Relaxed structures: Sr4CaAl9

The amount of Ga in Sr4CaAl9 was varied, by putting it in place of one Al atom (site 1 of 3) in cells of 42 and 14 atoms. In each cell the atoms and the lattice relaxed.

Sr4CaAl9 (R-3m), relaxed in r2SCAN+SOC:
{"group": "R-3m", "cell": {"a": 5.818, "c": 35.581}, "sites": [["Al", "3b", 0, 0, 0.5], ["Al", "6c", 0, 0, 0.3755], ["Al", "18h", 0.0064, 0.5032, 0.7673], ["Ca", "3a", 0, 0, 0], ["Sr", "6c", 0, 0, 0.1837], ["Sr", "6c", 0, 0, 0.2844]]}

Sr4CaAl9 (R-3m), relaxed in HSE06:
{"group": "R-3m", "cell": {"a": 5.832, "c": 35.554}, "sites": [["Al", "3b", 0, 0, 0.5], ["Al", "6c", 0, 0, 0.3756], ["Al", "18h", 0.0069, 0.5035, 0.7674], ["Ca", "3a", 0, 0, 0], ["Sr", "6c", 0, 0, 0.1836], ["Sr", "6c", 0, 0, 0.2844]]}

Ga substituting for Al (site 1 of 3) in Sr4CaAl9 (R-3m), 3.7% Ga, relaxed in r2SCAN:
{"group": "C2/m", "cell": {"a": 10.049, "b": 17.411, "c": 12.348, "beta": 105.74}, "sites": [["Al", "4h", 0, 0.1667, 0.5], ["Al", "4i", 0.125, 0.5, 0.8749], ["Al", "4i", 0.2367, 0.5, 0.6995], ["Al", "8j", 0.0187, 0.4149, 0.3004], ["Al", "8j", 0.0193, 0.0815, 0.3024], ["Al", "8j", 0.0194, 0.2517, 0.3024], ["Al", "8j", 0.1246, 0.1666, 0.8737], ["Al", "8j", 0.2362, 0.1667, 0.6976], ["Ca", "2a", 0, 0, 0], ["Ca", "4g", 0, 0.3334, 0], ["Ga", "2d", 0, 0.5, 0.5], ["Sr", "4i", 0.1843, 0, 0.5499], ["Sr", "4i", 0.2161, 0.5, 0.1472], ["Sr", "8j", 0.1827, 0.3339, 0.55], ["Sr", "8j", 0.2156, 0.1668, 0.1469]]}

Ga substituting for Al (site 1 of 3) in Sr4CaAl9 (R-3m), 3.7% Ga, relaxed in PBEsol:
{"group": "C2/m", "cell": {"a": 9.954, "b": 17.246, "c": 12.235, "beta": 105.75}, "sites": [["Al", "4h", 0, 0.1667, 0.5], ["Al", "4i", 0.1261, 0.5, 0.8782], ["Al", "4i", 0.2369, 0.5, 0.6998], ["Al", "8j", 0.0186, 0.4149, 0.3002], ["Al", "8j", 0.0192, 0.0814, 0.3018], ["Al", "8j", 0.0193, 0.2518, 0.3018], ["Al", "8j", 0.1259, 0.1666, 0.8772], ["Al", "8j", 0.2367, 0.1667, 0.6982], ["Ca", "2a", 0, 0, 0], ["Ca", "4g", 0, 0.3333, 0], ["Ga", "2d", 0, 0.5, 0.5], ["Sr", "4i", 0.1844, 0, 0.5503], ["Sr", "4i", 0.2163, 0.5, 0.148], ["Sr", "8j", 0.1829, 0.3339, 0.5504], ["Sr", "8j", 0.2159, 0.1668, 0.1478]]}

Ga substituting for Al (site 1 of 3) in Sr4CaAl9 (R-3m), 3.7% Ga, relaxed in r2SCAN+SOC:
{"group": "C2/m", "cell": {"a": 10.048, "b": 17.41, "c": 12.35, "beta": 105.76}, "sites": [["Al", "4h", 0, 0.1667, 0.5], ["Al", "4i", 0.1252, 0.5, 0.875], ["Al", "4i", 0.2367, 0.5, 0.6996], ["Al", "8j", 0.0185, 0.415, 0.3004], ["Al", "8j", 0.0192, 0.0815, 0.3024], ["Al", "8j", 0.0193, 0.2517, 0.3024], ["Al", "8j", 0.1248, 0.1666, 0.8736], ["Al", "8j", 0.2363, 0.1667, 0.6976], ["Ca", "2a", 0, 0, 0], ["Ca", "4g", 0, 0.3334, 0], ["Ga", "2d", 0, 0.5, 0.5], ["Sr", "4i", 0.1844, 0, 0.5499], ["Sr", "4i", 0.216, 0.5, 0.1472], ["Sr", "8j", 0.1827, 0.3339, 0.55], ["Sr", "8j", 0.2154, 0.1668, 0.1468]]}

Ga substituting for Al (site 1 of 3) in Sr4CaAl9 (R-3m), 3.7% Ga, relaxed in HSE06:
{"group": "C2/m", "cell": {"a": 10.07, "b": 17.447, "c": 12.347, "beta": 105.78}, "sites": [["Al", "4h", 0, 0.1667, 0.5], ["Al", "4i", 0.125, 0.5, 0.8746], ["Al", "4i", 0.2368, 0.5, 0.6991], ["Al", "8j", 0.0189, 0.4148, 0.3008], ["Al", "8j", 0.0196, 0.0814, 0.3027], ["Al", "8j", 0.0196, 0.2519, 0.3027], ["Al", "8j", 0.1245, 0.1666, 0.8732], ["Al", "8j", 0.2364, 0.1667, 0.6973], ["Ca", "2a", 0, 0, 0], ["Ca", "4g", 0, 0.3334, 0], ["Ga", "2d", 0, 0.5, 0.5], ["Sr", "4i", 0.1839, 0, 0.5496], ["Sr", "4i", 0.2161, 0.5, 0.1472], ["Sr", "8j", 0.1828, 0.3337, 0.5497], ["Sr", "8j", 0.2155, 0.1668, 0.1468]]}

Ga substituting for Al (site 1 of 3) in Sr4CaAl9 (R-3m), 11.1% Ga, relaxed in r2SCAN:
{"group": "R-3m", "cell": {"a": 5.789, "c": 35.675}, "sites": [["Al", "6c", 0, 0, 0.3752], ["Al", "18h", 0.0072, 0.5036, 0.7671], ["Ca", "3a", 0, 0, 0], ["Ga", "3b", 0, 0, 0.5], ["Sr", "6c", 0, 0, 0.1832], ["Sr", "6c", 0, 0, 0.2843]]}

Ga substituting for Al (site 1 of 3) in Sr4CaAl9 (R-3m), 11.1% Ga, relaxed in PBEsol:
{"group": "R-3m", "cell": {"a": 5.735, "c": 35.331}, "sites": [["Al", "6c", 0, 0, 0.3741], ["Al", "18h", 0.0074, 0.5037, 0.767], ["Ca", "3a", 0, 0, 0], ["Ga", "3b", 0, 0, 0.5], ["Sr", "6c", 0, 0, 0.1833], ["Sr", "6c", 0, 0, 0.284]]}

Ga substituting for Al (site 1 of 3) in Sr4CaAl9 (R-3m), 11.1% Ga, relaxed in r2SCAN+SOC:
{"group": "R-3m", "cell": {"a": 5.788, "c": 35.678}, "sites": [["Al", "6c", 0, 0, 0.3752], ["Al", "18h", 0.0072, 0.5036, 0.7671], ["Ca", "3a", 0, 0, 0], ["Ga", "3b", 0, 0, 0.5], ["Sr", "6c", 0, 0, 0.1832], ["Sr", "6c", 0, 0, 0.2843]]}

Ga substituting for Al (site 1 of 3) in Sr4CaAl9 (R-3m), 11.1% Ga, relaxed in HSE06:
{"group": "R-3m", "cell": {"a": 5.807, "c": 35.638}, "sites": [["Al", "6c", 0, 0, 0.3754], ["Al", "18h", 0.0078, 0.5039, 0.7672], ["Ca", "3a", 0, 0, 0], ["Ga", "3b", 0, 0, 0.5], ["Sr", "6c", 0, 0, 0.1831], ["Sr", "6c", 0, 0, 0.2843]]}
